Relaxed structures: In0.3125Ga0.6875Sb/AlAs0.3125Sb0.6875 on In0.125Al0.875Sb(001)

Each layer is strained to the substrate's lattice, and an alloy is one quasirandom cell.

Bulk AlAs0.3125Sb0.6875, strained in its (001) plane (16 Al, 5 As and 11 Sb atoms), relaxed in r2SCAN+rVV10:
32
Lattice="8.7823 0 0 0 8.7823 0 0 0 11.5975" pbc="T T T"
Al 4.259 0.002 0.846
Al 0.007 4.404 0.758
Al 4.384 4.389 0.788
Al 0.126 8.767 0.82
Sb 2.177 4.401 2.28
Sb 6.606 4.407 2.271
As 2.173 8.763 2.275
Sb 6.602 8.768 2.252
Al 2.095 2.089 3.644
Al 6.706 2.202 3.746
Al 2.182 6.682 3.713
Al 6.595 6.583 3.812
As 0.044 2.193 5.089
Sb 4.366 2.193 5.073
As 0.033 6.592 5.073
As 4.355 6.585 5.057
Al 0.111 4.405 6.411
Al 4.384 8.669 6.428
Al 0.014 8.774 6.359
Al 4.273 4.498 6.477
As 2.178 4.415 7.863
Sb 6.597 4.411 7.875
Sb 2.182 8.768 7.898
Sb 6.605 8.764 7.883
Al 2.196 2.313 9.274
Al 2.179 6.477 9.3
Al 6.583 2.187 9.388
Al 6.599 6.597 9.419
Sb 0.038 2.193 10.865
Sb 4.35 2.195 10.872
Sb 0.04 6.59 10.872
Sb 4.349 6.589 10.878

A superlattice of the two layers (24 Al, 9 As, 15 Ga, 9 In and 39 Sb atoms), relaxed in r2SCAN:
96
Lattice="8.7823 0 0 0 8.7823 0 0 0 36.226" pbc="T T T"
In 0.057 4.42 0.701
Ga 4.332 4.517 0.793
In 0.037 8.756 0.759
In 4.358 8.668 0.852
Sb 6.519 4.503 2.293
Sb 6.615 8.682 2.447
Sb 2.258 4.421 2.46
Sb 2.172 8.774 2.568
Ga 2.212 2.227 4.011
In 6.574 2.241 3.95
Ga 2.183 6.571 4.037
Ga 6.601 6.55 3.965
Sb 4.42 6.579 5.496
Sb 8.754 6.565 5.525
Sb 0.072 2.213 5.584
Sb 4.322 2.203 5.602
Ga 4.4 8.749 7.047
Ga 4.4 4.424 7.054
Ga 8.775 4.411 7.07
Ga 8.773 8.758 7.065
Sb 2.201 4.479 8.524
Sb 2.212 8.688 8.546
Sb 6.567 0.004 8.606
Sb 6.582 4.389 8.585
In 2.217 2.21 10.146
Ga 6.562 2.214 10.128
Ga 2.216 6.564 10.114
Ga 6.569 6.571 10.115
Sb 0.011 6.577 11.575
Sb 8.681 2.2 11.696
Sb 4.382 6.501 11.659
Sb 4.489 2.297 11.777
Ga 4.407 4.437 13.347
In 0.008 8.737 13.336
In 4.39 8.753 13.319
In 8.77 4.432 13.362
Sb 2.209 0.01 15.05
Sb 2.292 4.39 14.972
Sb 6.491 4.503 14.987
Sb 6.581 8.669 15.011
Ga 2.222 2.215 16.537
Ga 2.232 6.574 16.508
In 6.569 2.185 16.573
Ga 6.553 6.597 16.606
Sb 0.036 6.592 18.019
Sb 0.112 2.183 18.14
Sb 4.356 6.61 18.123
Sb 4.285 2.166 18.191
Al 0.032 4.431 19.558
Al 4.363 4.403 19.623
Al 0.126 8.733 19.64
Al 4.258 8.763 19.73
Sb 2.169 4.422 21.125
Sb 6.616 4.412 21.07
As 2.158 8.739 21.127
Sb 6.616 8.76 21.095
Al 2.087 2.09 22.47
Al 6.716 2.209 22.564
Al 6.602 6.572 22.644
Al 2.176 6.678 22.576
As 0.042 2.196 23.921
Sb 4.369 2.195 23.89
As 0.026 6.586 23.923
As 4.362 6.581 23.899
Al 0.01 8.775 25.195
Al 0.108 4.403 25.255
Al 4.276 4.493 25.314
Al 4.387 8.672 25.257
As 2.177 4.412 26.699
Sb 6.598 4.408 26.719
Sb 2.182 8.769 26.728
Sb 6.604 8.766 26.719
Al 2.192 2.312 28.109
Al 2.177 6.477 28.135
Al 6.586 2.184 28.227
Al 6.603 6.599 28.258
Sb 0.038 2.188 29.709
Sb 4.349 2.196 29.696
Sb 0.042 6.595 29.721
Sb 4.349 6.585 29.708
Al 0.003 4.4 31.197
Al 4.387 4.385 31.216
Al 4.252 0.004 31.259
Al 0.13 8.771 31.279
Sb 2.182 4.39 32.705
Sb 6.6 4.401 32.713
As 2.199 8.77 32.722
Sb 6.574 8.77 32.677
Al 2.117 2.097 34.1
Al 2.204 6.667 34.134
Al 6.683 2.187 34.187
Al 6.568 6.592 34.237
As 0.035 6.617 35.41
As 0.034 2.167 35.467
As 4.346 6.524 35.508
Sb 4.372 2.264 35.573
